Relaxed structures from a DFT study of interstitial N at the coincidence interface of tetragonal MoSi2(110) with N-terminated TiN(111)

They can include metastable forms and reference structures, such as a clean host or a free molecule. Learned potentials proposed many of the starting structures, and made any amorphous part.

A periodic cell (Mo26N37Si52Ti27), relaxed in r2SCAN with the first 30 atoms held:
142
Lattice="9.0347 0 0 4.4959 7.8367 0 1.022 0.5919 23.6454" pbc="T T T"
Ti 1.481 0.875 19.153
Ti 4.508 0.895 19.246
Ti 7.517 0.874 19.198
Ti 2.994 3.488 19.2
Ti 5.972 3.499 19.177
Ti 9.009 3.476 19.153
Ti 4.486 6.066 19.177
Ti 10.533 6.091 19.246
Ti 7.482 6.087 19.255
N 4.514 2.606 20.216
N 9.011 5.101 20.225
N 6.029 5.245 20.211
N 12.02 5.245 20.216
N 7.388 7.903 20.225
N 10.524 2.616 20.314
N 10.594 7.89 20.313
N 7.52 2.629 20.369
N 13.536 7.84 20.369
Mo 9.047 1.76 21.849
Si 6.799 3.035 22.034
Si 11.227 3.023 22.005
Si 9.047 4.551 21.963
Si 13.53 7.013 22.034
Si 6.929 8.209 21.963
Si 11.17 8.223 22.036
Mo 4.515 1.828 22.251
Mo 6.718 5.645 22.257
Mo 11.346 5.633 22.251
Si 4.536 4.381 22.397
Si 8.975 6.952 22.472
Si 6.928 0.505 0.711
Si 9.117 1.775 0.657
Mo 6.894 3.086 0.738
Mo 4.612 7.029 0.742
Si 2.37 0.518 0.77
Si 4.635 1.786 0.77
Mo 2.355 3.091 0.816
Si 4.648 4.418 0.823
Si 9.165 4.386 0.767
Si 11.392 5.719 0.771
Mo 9.159 7.032 0.811
Si 6.855 5.695 0.862
Mo 3.522 1.121 3.034
Mo 8.039 1.129 3.013
Si 5.796 2.438 3.013
Si 10.296 2.434 3.035
Si 3.488 3.723 3.039
Si 8.02 3.722 3.019
Mo 5.765 5.041 3.04
Mo 10.283 5.05 3.034
Si 8.044 6.362 3.046
Si 12.558 6.367 3.012
Si 5.742 7.656 3.024
Si 10.278 7.657 3.042
Si 2.412 0.462 5.297
Si 6.946 0.471 5.285
Si 4.646 1.757 5.285
Si 9.165 1.755 5.301
Mo 2.394 3.063 5.281
Mo 6.914 3.067 5.286
Si 4.661 4.38 5.317
Si 9.181 4.377 5.292
Si 6.893 5.672 5.297
Si 11.424 5.676 5.277
Mo 4.648 6.989 5.286
Mo 9.166 6.991 5.277
Mo 3.53 1.096 7.533
Si 5.796 2.401 7.541
Mo 10.331 5.011 7.499
Si 8.053 6.311 7.527
Si 10.323 7.634 7.521
Mo 8.078 1.097 7.565
Si 10.312 2.392 7.586
Si 3.515 3.686 7.576
Si 8.033 3.707 7.582
Mo 5.788 5.003 7.558
Si 12.585 6.322 7.571
Si 5.787 7.612 7.593
Mo 9.213 6.969 9.648
Si 9.259 4.451 9.689
Si 2.511 0.397 9.839
Si 6.941 0.426 9.833
Si 4.684 1.686 9.803
Mo 6.894 2.997 9.759
Mo 2.419 3.06 9.823
Si 4.637 4.31 9.793
Si 11.428 5.686 9.796
Mo 4.687 6.886 9.812
Si 9.081 1.657 10.015
Si 7.003 5.751 9.961
N 7.274 4.527 11.189
Mo 8.943 3.458 11.943
Mo 1.456 0.943 12.053
Si 3.054 3.543 12.142
Si 6.027 3.652 12.133
Si 9.181 6.989 12.088
Si 4.484 6.166 12.161
N 4.512 2.861 13.006
N 12.172 5.184 12.975
N 7.295 2.756 13.086
N 10.69 2.776 13.074
N 5.78 5.225 13.117
N 9.097 5.358 13.106
N 13.505 7.705 13.122
N 7.623 7.782 13.051
N 10.384 7.794 13.191
Ti 8.982 1.794 14.057
Ti 5.968 1.702 14.216
Ti 3 1.704 14.286
Ti 7.573 4.439 14.303
Ti 10.496 4.468 14.316
Ti 6.067 7.005 14.275
Ti 11.921 7.051 14.255
Ti 4.474 4.395 14.496
Ti 8.911 7.007 14.482
N 7.499 0.912 15.424
N 1.473 0.905 15.467
N 4.494 0.922 15.543
N 2.974 3.501 15.533
N 5.987 3.511 15.53
N 9.006 3.502 15.451
N 4.473 6.128 15.542
N 10.518 6.12 15.541
N 7.466 6.107 15.58
Ti 4.479 2.622 16.746
Ti 7.486 2.616 16.672
Ti 10.505 2.65 16.66
Ti 6.017 5.268 16.731
Ti 10.486 7.843 16.747
Ti 13.495 7.858 16.675
Ti 12.013 5.249 16.773
Ti 9.008 5.262 16.752
Ti 7.506 7.851 16.76
N 8.997 1.75 17.929
N 2.975 1.758 17.938
N 6.022 1.755 17.943
N 7.51 4.35 17.929
N 10.509 4.355 17.942
N 5.976 6.996 17.935
N 12.019 7.005 17.949
N 4.492 4.363 17.968
N 8.999 6.985 18

A periodic cell (Mo26N37Si52Ti27), relaxed in r2SCAN with the first 30 atoms held:
142
Lattice="9.0347 0 0 4.4959 7.8367 0 1.022 0.5919 23.6454" pbc="T T T"
Ti 1.481 0.875 19.153
Ti 4.508 0.895 19.246
Ti 7.517 0.874 19.198
Ti 2.994 3.488 19.2
Ti 5.972 3.499 19.177
Ti 9.009 3.476 19.153
Ti 4.486 6.066 19.177
Ti 10.533 6.091 19.246
Ti 7.482 6.087 19.255
N 4.514 2.606 20.216
N 9.011 5.101 20.225
N 6.029 5.245 20.211
N 12.02 5.245 20.216
N 7.388 7.903 20.225
N 10.524 2.616 20.314
N 10.594 7.89 20.313
N 7.52 2.629 20.369
N 13.536 7.84 20.369
Mo 9.047 1.76 21.849
Si 6.799 3.035 22.034
Si 11.227 3.023 22.005
Si 9.047 4.551 21.963
Si 13.53 7.013 22.034
Si 6.929 8.209 21.963
Si 11.17 8.223 22.036
Mo 4.515 1.828 22.251
Mo 6.718 5.645 22.257
Mo 11.346 5.633 22.251
Si 4.536 4.381 22.397
Si 8.975 6.952 22.472
Si 6.904 0.524 0.708
Si 9.092 1.791 0.652
Mo 6.87 3.104 0.747
Mo 4.585 7.047 0.747
Si 2.348 0.535 0.764
Si 4.611 1.803 0.769
Mo 2.332 3.109 0.818
Si 4.626 4.437 0.819
Si 9.143 4.404 0.764
Si 11.368 5.735 0.769
Mo 9.136 7.049 0.818
Si 6.829 5.714 0.857
Mo 3.478 1.153 3.041
Mo 7.995 1.16 3.021
Si 5.755 2.47 3.009
Si 10.251 2.467 3.028
Si 3.439 3.754 3.034
Si 7.974 3.753 3.018
Mo 5.719 5.076 3.044
Mo 10.237 5.082 3.044
Si 8.001 6.396 3.038
Si 12.511 6.401 3.009
Si 5.693 7.689 3.015
Si 10.234 7.691 3.039
Si 2.347 0.514 5.277
Si 6.884 0.52 5.284
Si 4.583 1.806 5.289
Si 9.098 1.806 5.295
Mo 2.328 3.11 5.294
Mo 6.856 3.111 5.296
Si 4.594 4.428 5.288
Si 9.118 4.425 5.29
Si 6.828 5.722 5.28
Si 11.347 5.721 5.289
Mo 4.576 7.046 5.299
Mo 9.101 7.041 5.288
Mo 3.449 1.172 7.544
Mo 5.704 5.079 7.526
Mo 10.226 5.054 7.539
Si 7.964 6.383 7.495
Si 10.237 7.688 7.517
Mo 7.976 1.167 7.625
Si 5.738 2.481 7.55
Si 10.227 2.462 7.601
Si 3.417 3.768 7.553
Si 7.97 3.777 7.59
Si 12.495 6.377 7.56
Si 5.701 7.687 7.57
Mo 9.128 7.028 9.619
Si 4.483 2.011 9.663
Si 4.582 4.474 9.748
Si 6.88 5.716 9.722
Si 6.96 0.305 9.807
Si 2.428 0.388 9.842
Mo 2.332 3.15 9.84
Mo 6.789 3.198 9.811
Si 11.295 5.698 9.812
Mo 4.62 6.959 9.804
Si 9.057 4.561 9.873
Si 9.073 1.796 9.983
N 5.563 1.057 10.694
Mo 1.393 0.944 12.009
Si 9.221 7.733 11.954
Mo 9.014 3.4 12.05
Si 3.055 3.543 12.157
Si 6.064 3.588 12.19
Si 4.533 6.162 12.164
N 4.552 2.861 12.963
N 5.888 5.2 13.018
N 12.226 5.174 12.97
N 7.727 7.948 12.986
N 7.347 2.718 13.116
N 10.749 2.744 13.102
N 13.527 7.671 13.131
N 9.044 5.177 13.181
N 10.44 7.8 13.206
Ti 9.03 1.729 14.139
Ti 6.148 7.054 14.224
Ti 3.07 1.708 14.348
Ti 6.026 1.698 14.308
Ti 7.573 4.396 14.346
Ti 10.515 4.392 14.342
Ti 9.005 6.8 14.337
Ti 11.95 7.02 14.26
Ti 4.517 4.381 14.478
N 1.512 0.883 15.463
N 4.528 0.882 15.535
N 7.535 0.879 15.455
N 3.019 3.498 15.541
N 6.017 3.492 15.54
N 9.035 3.462 15.49
N 4.518 6.114 15.521
N 7.503 6.106 15.545
N 10.542 6.096 15.527
Ti 7.502 2.593 16.703
Ti 10.561 2.603 16.681
Ti 6.044 5.245 16.723
Ti 7.541 7.834 16.726
Ti 10.493 7.831 16.734
Ti 13.526 7.841 16.673
Ti 4.518 2.651 16.768
Ti 12.023 5.224 16.762
Ti 9.036 5.255 16.753
N 2.996 1.74 17.938
N 9.017 1.736 17.935
N 7.521 4.346 17.937
N 10.526 4.347 17.945
N 6 6.991 17.924
N 12.033 6.991 17.941
N 6.035 1.737 17.951
N 4.503 4.369 17.972
N 9.016 6.968 17.994

A periodic cell (Mo26N37Si52Ti27), relaxed in r2SCAN with the first 30 atoms held:
142
Lattice="9.0347 0 0 4.4959 7.8367 0 1.022 0.5919 23.6454" pbc="T T T"
Ti 1.481 0.875 19.153
Ti 4.508 0.895 19.246
Ti 7.517 0.874 19.198
Ti 2.994 3.488 19.2
Ti 5.972 3.499 19.177
Ti 9.009 3.476 19.153
Ti 4.486 6.066 19.177
Ti 10.533 6.091 19.246
Ti 7.482 6.087 19.255
N 4.514 2.606 20.216
N 9.011 5.101 20.225
N 6.029 5.245 20.211
N 12.02 5.245 20.216
N 7.388 7.903 20.225
N 10.524 2.616 20.314
N 10.594 7.89 20.313
N 7.52 2.629 20.369
N 13.536 7.84 20.369
Mo 9.047 1.76 21.849
Si 6.799 3.035 22.034
Si 11.227 3.023 22.005
Si 9.047 4.551 21.963
Si 13.53 7.013 22.034
Si 6.929 8.209 21.963
Si 11.17 8.223 22.036
Mo 4.515 1.828 22.251
Mo 6.718 5.645 22.257
Mo 11.346 5.633 22.251
Si 4.536 4.381 22.397
Si 8.975 6.952 22.472
Si 6.904 0.531 0.706
Si 9.092 1.798 0.651
Mo 6.871 3.111 0.748
Mo 4.585 7.055 0.747
Si 2.349 0.541 0.762
Si 4.611 1.81 0.767
Mo 2.332 3.116 0.819
Si 4.626 4.445 0.818
Si 9.143 4.411 0.764
Si 11.367 5.742 0.767
Mo 9.136 7.056 0.819
Si 6.829 5.721 0.856
Mo 3.479 1.167 3.042
Mo 7.995 1.173 3.025
Si 5.757 2.485 3.004
Si 10.254 2.481 3.026
Si 3.441 3.769 3.031
Si 7.975 3.767 3.017
Mo 5.721 5.089 3.043
Mo 10.239 5.094 3.045
Si 8.003 6.41 3.04
Si 12.511 6.413 3.002
Si 5.695 7.701 3.012
Si 10.235 7.702 3.041
Si 2.354 0.534 5.277
Si 6.88 0.54 5.286
Si 4.592 1.827 5.266
Si 9.097 1.825 5.284
Mo 2.333 3.134 5.302
Mo 6.851 3.142 5.299
Si 4.596 4.447 5.289
Si 9.123 4.449 5.289
Si 6.831 5.74 5.284
Si 11.35 5.739 5.286
Mo 4.579 7.052 5.292
Mo 9.105 7.056 5.298
Mo 3.455 1.181 7.532
Si 7.974 6.402 7.518
Si 5.67 7.703 7.506
Si 10.232 7.723 7.547
Mo 7.983 1.193 7.571
Si 5.721 2.489 7.562
Si 10.223 2.502 7.575
Si 3.44 3.784 7.565
Si 7.97 3.782 7.566
Mo 5.711 5.104 7.556
Mo 10.235 5.097 7.57
Si 12.49 6.416 7.561
Si 2.244 0.688 9.591
Si 6.952 5.584 9.731
Mo 9.1 7.062 9.701
Si 6.86 0.521 9.82
Si 4.596 1.784 9.833
Mo 2.377 3.156 9.83
Mo 6.789 3.162 9.792
Si 4.588 4.435 9.783
Si 9.125 4.507 9.843
Si 11.348 5.788 9.796
Mo 4.59 7.023 9.785
Si 8.978 1.768 10.019
N 6.768 7.083 10.618
Mo 1.5 0.829 12.024
Mo 9.063 3.296 12.008
Si 9.643 6.724 12.016
Si 6.061 3.484 12.148
Si 3.069 3.483 12.156
Si 4.483 6.079 12.173
N 4.548 2.8 12.972
N 5.872 5.143 12.987
N 12.201 5.118 12.981
N 9.129 5.335 13.036
N 7.372 2.693 13.114
N 10.751 2.679 13.102
N 13.553 7.609 13.12
N 10.479 7.723 13.172
N 7.525 7.913 13.221
Ti 9.041 1.702 14.105
Ti 6.034 1.643 14.249
Ti 7.618 4.42 14.261
Ti 10.503 4.391 14.332
Ti 6.077 6.971 14.325
Ti 11.982 6.978 14.322
Ti 3.056 1.71 14.369
Ti 8.893 7.006 14.39
Ti 4.527 4.347 14.476
N 7.536 0.865 15.448
N 1.49 0.877 15.481
N 4.531 0.886 15.535
N 3.011 3.495 15.543
N 6.03 3.48 15.515
N 9.029 3.468 15.461
N 4.507 6.088 15.54
N 10.532 6.092 15.537
N 7.505 6.076 15.56
Ti 7.519 2.601 16.669
Ti 10.533 2.635 16.685
Ti 6.036 5.24 16.721
Ti 9.028 5.256 16.73
Ti 10.494 7.824 16.742
Ti 13.502 7.827 16.698
Ti 4.515 2.607 16.762
Ti 12.052 5.208 16.766
Ti 7.539 7.826 16.75
N 2.994 1.749 17.943
N 6.04 1.736 17.946
N 9.014 1.736 17.934
N 7.528 4.339 17.925
N 10.514 4.347 17.938
N 5.995 6.979 17.935
N 4.509 4.354 17.972
N 9.015 6.969 18.002
N 12.028 6.986 17.951

A periodic cell (Mo26N37Si52Ti27), relaxed in r2SCAN with the first 30 atoms held:
142
Lattice="9.0347 0 0 4.4959 7.8367 0 1.022 0.5919 23.6454" pbc="T T T"
Ti 1.481 0.875 19.153
Ti 4.508 0.895 19.246
Ti 7.517 0.874 19.198
Ti 2.994 3.488 19.2
Ti 5.972 3.499 19.177
Ti 9.009 3.476 19.153
Ti 4.486 6.066 19.177
Ti 10.533 6.091 19.246
Ti 7.482 6.087 19.255
N 4.514 2.606 20.216
N 9.011 5.101 20.225
N 6.029 5.245 20.211
N 12.02 5.245 20.216
N 7.388 7.903 20.225
N 10.524 2.616 20.314
N 10.594 7.89 20.313
N 7.52 2.629 20.369
N 13.536 7.84 20.369
Mo 9.047 1.76 21.849
Si 6.799 3.035 22.034
Si 11.227 3.023 22.005
Si 9.047 4.551 21.963
Si 13.53 7.013 22.034
Si 6.929 8.209 21.963
Si 11.17 8.223 22.036
Mo 4.515 1.828 22.251
Mo 6.718 5.645 22.257
Mo 11.346 5.633 22.251
Si 4.536 4.381 22.397
Si 8.975 6.952 22.472
Si 6.916 0.52 0.711
Si 9.105 1.788 0.657
Mo 6.881 3.101 0.739
Mo 4.6 7.043 0.739
Si 2.359 0.531 0.768
Si 4.624 1.8 0.769
Mo 2.343 3.105 0.814
Si 4.635 4.432 0.82
Si 9.153 4.399 0.766
Si 11.381 5.733 0.769
Mo 9.149 7.046 0.811
Si 6.843 5.711 0.86
Mo 3.501 1.146 3.034
Mo 8.018 1.153 3.011
Si 5.774 2.462 3.01
Si 10.273 2.458 3.033
Si 3.465 3.747 3.035
Si 7.998 3.746 3.018
Mo 5.742 5.068 3.035
Mo 10.262 5.075 3.031
Si 8.025 6.39 3.041
Si 12.534 6.393 3.011
Si 5.719 7.682 3.02
Si 10.26 7.684 3.04
Si 2.381 0.503 5.295
Si 6.912 0.51 5.293
Si 4.62 1.795 5.294
Si 9.132 1.79 5.308
Mo 2.365 3.1 5.278
Mo 6.887 3.102 5.279
Si 4.626 4.416 5.292
Si 9.155 4.415 5.277
Si 6.863 5.713 5.276
Si 11.388 5.715 5.285
Mo 4.61 7.034 5.282
Mo 9.137 7.028 5.273
Mo 3.494 1.147 7.536
Si 8.029 3.765 7.533
Mo 10.286 5.042 7.508
Mo 5.741 5.071 7.503
Si 8.01 6.364 7.488
Mo 8.032 1.147 7.595
Si 10.276 2.447 7.594
Si 5.763 2.462 7.577
Si 3.473 3.74 7.56
Si 12.534 6.371 7.566
Si 5.734 7.67 7.583
Si 10.278 7.683 7.551
Mo 9.141 6.963 9.623
Mo 6.89 3.243 9.712
Si 4.65 4.401 9.739
Si 6.906 5.72 9.73
Si 2.45 0.357 9.846
Si 4.548 1.694 9.837
Mo 2.414 3.097 9.834
Si 9.111 4.505 9.795
Si 11.363 5.665 9.783
Mo 4.634 6.952 9.818
Si 6.898 0.312 9.949
Si 9.127 1.784 9.942
N 6.021 1.595 10.867
Mo 1.409 0.923 12.018
Si 6.077 2.962 11.993
Mo 9.008 3.382 12.015
Si 3.078 3.541 12.146
Si 9.107 6.997 12.089
Si 4.598 6.136 12.181
N 4.559 2.818 12.964
N 12.241 5.164 12.958
N 9.021 5.352 13.043
N 7.624 7.818 13.05
N 7.364 2.647 13.132
N 10.743 2.749 13.083
N 13.51 7.693 13.13
N 5.892 5.314 13.158
N 10.38 7.738 13.219
Ti 9.028 1.741 14.12
Ti 7.516 4.446 14.185
Ti 11.932 7.02 14.231
Ti 6 1.648 14.335
Ti 3.027 1.684 14.305
Ti 10.473 4.417 14.321
Ti 6.085 7.013 14.3
Ti 4.553 4.391 14.436
Ti 8.961 6.954 14.499
N 1.489 0.904 15.484
N 7.524 0.871 15.457
N 3.007 3.502 15.506
N 6.009 3.497 15.523
N 9.008 3.495 15.454
N 4.486 6.108 15.543
N 10.532 6.092 15.543
N 4.5 0.897 15.555
N 7.48 6.084 15.572
Ti 7.51 2.622 16.67
Ti 10.54 2.627 16.677
Ti 6.034 5.243 16.727
Ti 12.018 5.229 16.75
Ti 13.501 7.851 16.685
Ti 4.488 2.624 16.752
Ti 9.01 5.241 16.753
Ti 10.489 7.822 16.758
Ti 7.518 7.858 16.765
N 6.031 1.747 17.944
N 9.008 1.743 17.932
N 2.985 1.755 17.946
N 7.514 4.341 17.935
N 10.515 4.353 17.938
N 5.983 6.987 17.934
N 12.028 6.989 17.948
N 4.496 4.361 17.965
N 9.004 6.969 18.003

A periodic cell (Mo26N37Si52Ti27), relaxed in r2SCAN with the first 30 atoms held:
142
Lattice="9.0347 0 0 4.4959 7.8367 0 1.022 0.5919 23.6454" pbc="T T T"
Ti 1.481 0.875 19.153
Ti 4.508 0.895 19.246
Ti 7.517 0.874 19.198
Ti 2.994 3.488 19.2
Ti 5.972 3.499 19.177
Ti 9.009 3.476 19.153
Ti 4.486 6.066 19.177
Ti 10.533 6.091 19.246
Ti 7.482 6.087 19.255
N 4.514 2.606 20.216
N 9.011 5.101 20.225
N 6.029 5.245 20.211
N 12.02 5.245 20.216
N 7.388 7.903 20.225
N 10.524 2.616 20.314
N 10.594 7.89 20.313
N 7.52 2.629 20.369
N 13.536 7.84 20.369
Mo 9.047 1.76 21.849
Si 6.799 3.035 22.034
Si 11.227 3.023 22.005
Si 9.047 4.551 21.963
Si 13.53 7.013 22.034
Si 6.929 8.209 21.963
Si 11.17 8.223 22.036
Mo 4.515 1.828 22.251
Mo 6.718 5.645 22.257
Mo 11.346 5.633 22.251
Si 4.536 4.381 22.397
Si 8.975 6.952 22.472
Si 6.891 0.518 0.712
Si 9.081 1.786 0.653
Mo 6.858 3.099 0.738
Mo 4.575 7.042 0.737
Si 2.336 0.529 0.762
Si 4.601 1.799 0.771
Mo 2.319 3.103 0.81
Si 4.614 4.432 0.819
Si 9.13 4.397 0.762
Si 11.358 5.73 0.77
Mo 9.126 7.044 0.815
Si 6.82 5.71 0.858
Mo 3.455 1.145 3.032
Mo 7.973 1.149 3.008
Si 5.731 2.46 3.01
Si 10.227 2.455 3.022
Si 3.42 3.745 3.032
Si 7.952 3.743 3.019
Mo 5.698 5.066 3.032
Mo 10.216 5.07 3.034
Si 7.978 6.386 3.038
Si 12.489 6.39 3.004
Si 5.675 7.68 3.018
Si 10.214 7.681 3.043
Si 2.319 0.501 5.29
Si 6.847 0.507 5.287
Si 4.554 1.792 5.284
Si 9.068 1.793 5.297
Mo 2.3 3.094 5.279
Mo 6.82 3.099 5.278
Si 4.559 4.408 5.29
Si 9.083 4.411 5.284
Si 6.798 5.706 5.277
Si 11.318 5.71 5.279
Mo 4.546 7.024 5.273
Mo 9.068 7.031 5.275
Mo 3.414 1.139 7.541
Mo 5.656 5.042 7.511
Mo 10.179 5.064 7.496
Si 7.928 6.351 7.502
Si 12.442 6.362 7.546
Si 5.636 7.664 7.528
Si 10.194 7.686 7.537
Mo 7.947 1.153 7.57
Si 5.671 2.457 7.57
Si 10.19 2.457 7.598
Si 3.378 3.729 7.557
Si 7.923 3.745 7.574
Mo 9.082 6.981 9.648
Si 4.499 4.43 9.72
Si 6.836 8.069 9.674
Mo 6.724 3.138 9.812
Mo 2.225 3.183 9.786
Si 9.047 4.5 9.823
Si 6.806 5.649 9.751
Si 11.268 5.72 9.791
Mo 4.553 6.947 9.766
Si 6.819 0.44 9.852
Si 4.578 1.656 9.972
Si 8.928 1.739 9.983
N 3.309 1.983 11.166
Mo 1.509 1.061 11.772
Mo 9.063 3.344 12.017
Si 4.566 6.176 12.143
Si 9.077 7.011 12.11
Si 3.159 3.469 12.159
Si 6.097 3.533 12.175
N 5.925 5.191 13.004
N 12.268 5.16 12.984
N 7.402 2.726 13.133
N 10.805 2.761 13.105
N 4.638 2.879 13.096
N 9.064 5.362 13.076
N 13.633 7.688 13.119
N 7.629 7.778 13.123
N 10.394 7.779 13.182
Ti 9.052 1.753 14.115
Ti 6.028 1.672 14.237
Ti 11.96 7.031 14.231
Ti 3.069 1.685 14.329
Ti 7.628 4.438 14.307
Ti 10.526 4.438 14.272
Ti 6.151 6.987 14.282
Ti 4.553 4.399 14.496
Ti 9.034 6.947 14.534
N 7.552 0.883 15.433
N 1.526 0.888 15.453
N 4.547 0.911 15.548
N 3.035 3.511 15.531
N 6.048 3.502 15.542
N 9.062 3.487 15.471
N 4.529 6.13 15.531
N 10.589 6.1 15.544
N 7.511 6.098 15.578
Ti 7.529 2.604 16.674
Ti 10.566 2.632 16.666
Ti 9.044 5.25 16.748
Ti 13.55 7.846 16.667
Ti 4.535 2.621 16.761
Ti 12.04 5.245 16.754
Ti 6.062 5.252 16.751
Ti 7.54 7.84 16.752
Ti 10.528 7.849 16.754
N 9.027 1.746 17.929
N 2.999 1.756 17.941
N 7.535 4.341 17.936
N 10.536 4.347 17.942
N 6 6.991 17.938
N 12.046 6.996 17.946
N 6.05 1.75 17.953
N 4.508 4.364 17.969
N 9.032 6.973 18.003

A periodic cell (Mo26N37Si52Ti27), relaxed in r2SCAN with the first 30 atoms held:
142
Lattice="9.0347 0 0 4.4959 7.8367 0 1.022 0.5919 23.6454" pbc="T T T"
Ti 1.481 0.875 19.153
Ti 4.508 0.895 19.246
Ti 7.517 0.874 19.198
Ti 2.994 3.488 19.2
Ti 5.972 3.499 19.177
Ti 9.009 3.476 19.153
Ti 4.486 6.066 19.177
Ti 10.533 6.091 19.246
Ti 7.482 6.087 19.255
N 4.514 2.606 20.216
N 9.011 5.101 20.225
N 6.029 5.245 20.211
N 12.02 5.245 20.216
N 7.388 7.903 20.225
N 10.524 2.616 20.314
N 10.594 7.89 20.313
N 7.52 2.629 20.369
N 13.536 7.84 20.369
Mo 9.047 1.76 21.849
Si 6.799 3.035 22.034
Si 11.227 3.023 22.005
Si 9.047 4.551 21.963
Si 13.53 7.013 22.034
Si 6.929 8.209 21.963
Si 11.17 8.223 22.036
Mo 4.515 1.828 22.251
Mo 6.718 5.645 22.257
Mo 11.346 5.633 22.251
Si 4.536 4.381 22.397
Si 8.975 6.952 22.472
Si 6.915 0.515 0.707
Si 9.104 1.783 0.653
Mo 6.881 3.095 0.738
Mo 4.598 7.039 0.739
Si 2.359 0.527 0.763
Si 4.622 1.795 0.766
Mo 2.343 3.1 0.815
Si 4.636 4.428 0.817
Si 9.152 4.394 0.762
Si 11.38 5.728 0.766
Mo 9.147 7.042 0.812
Si 6.841 5.705 0.857
Mo 3.499 1.137 3.036
Mo 8.015 1.144 3.011
Si 5.773 2.453 3.002
Si 10.271 2.45 3.025
Si 3.463 3.739 3.03
Si 7.995 3.737 3.013
Mo 5.742 5.059 3.034
Mo 10.259 5.066 3.031
Si 8.023 6.38 3.037
Si 12.534 6.385 3.005
Si 5.717 7.673 3.013
Si 10.256 7.674 3.036
Si 2.379 0.491 5.284
Si 6.912 0.496 5.28
Si 4.613 1.781 5.283
Si 9.133 1.779 5.293
Mo 2.356 3.097 5.28
Mo 6.881 3.09 5.279
Si 4.624 4.402 5.29
Si 9.151 4.401 5.276
Si 6.859 5.699 5.277
Si 11.386 5.699 5.268
Mo 4.613 7.016 5.279
Mo 9.139 7.007 5.282
Mo 3.492 1.129 7.513
Si 7.989 3.729 7.517
Mo 5.74 5.045 7.524
Mo 10.276 5.04 7.538
Si 7.996 6.366 7.499
Si 12.543 6.368 7.524
Si 10.275 7.671 7.53
Mo 8.028 1.133 7.571
Si 5.759 2.441 7.558
Si 10.269 2.42 7.599
Si 3.468 3.706 7.554
Si 5.737 7.658 7.582
Mo 9.14 7.012 9.646
Si 4.628 4.347 9.735
Si 9.086 4.464 9.676
Si 2.479 0.394 9.843
Si 6.867 0.481 9.828
Si 4.638 1.723 9.788
Mo 2.431 2.98 9.808
Mo 6.844 3.164 9.786
Si 11.48 5.647 9.777
Si 6.884 5.734 9.754
Mo 4.618 6.933 9.807
Si 9.038 1.707 9.997
N 10.201 5.477 10.991
Mo 9.156 3.475 11.895
Si 9.491 6.718 12.045
Mo 1.431 0.905 12.06
Si 3.13 3.469 12.145
Si 6.125 3.503 12.151
Si 4.531 6.121 12.16
N 4.595 2.8 12.981
N 12.243 5.122 12.982
N 5.885 5.157 13.01
N 7.436 2.755 13.113
N 10.771 2.751 13.083
N 13.516 7.661 13.118
N 8.958 5.334 13.167
N 10.42 7.709 13.166
N 7.469 7.885 13.174
Ti 8.998 1.779 14.098
Ti 6.002 1.613 14.225
Ti 3.019 1.728 14.343
Ti 10.5 4.427 14.329
Ti 7.549 4.464 14.335
Ti 6.044 7 14.335
Ti 11.971 6.99 14.298
Ti 8.844 7.044 14.42
Ti 4.518 4.363 14.468
N 7.523 0.886 15.432
N 1.474 0.907 15.486
N 4.516 0.917 15.533
N 3.003 3.506 15.537
N 6.017 3.488 15.523
N 9.02 3.493 15.456
N 4.488 6.105 15.539
N 10.514 6.109 15.542
N 7.477 6.103 15.586
Ti 4.507 2.626 16.748
Ti 7.508 2.608 16.674
Ti 10.523 2.65 16.683
Ti 6.01 5.272 16.742
Ti 9.018 5.262 16.741
Ti 10.495 7.84 16.734
Ti 13.481 7.851 16.692
Ti 12.04 5.221 16.763
Ti 7.526 7.839 16.757
N 6.03 1.742 17.943
N 9.007 1.746 17.934
N 2.988 1.76 17.944
N 7.516 4.348 17.929
N 10.509 4.356 17.94
N 5.983 6.995 17.942
N 12.02 6.995 17.949
N 4.498 4.357 17.973
N 9.008 6.982 17.998
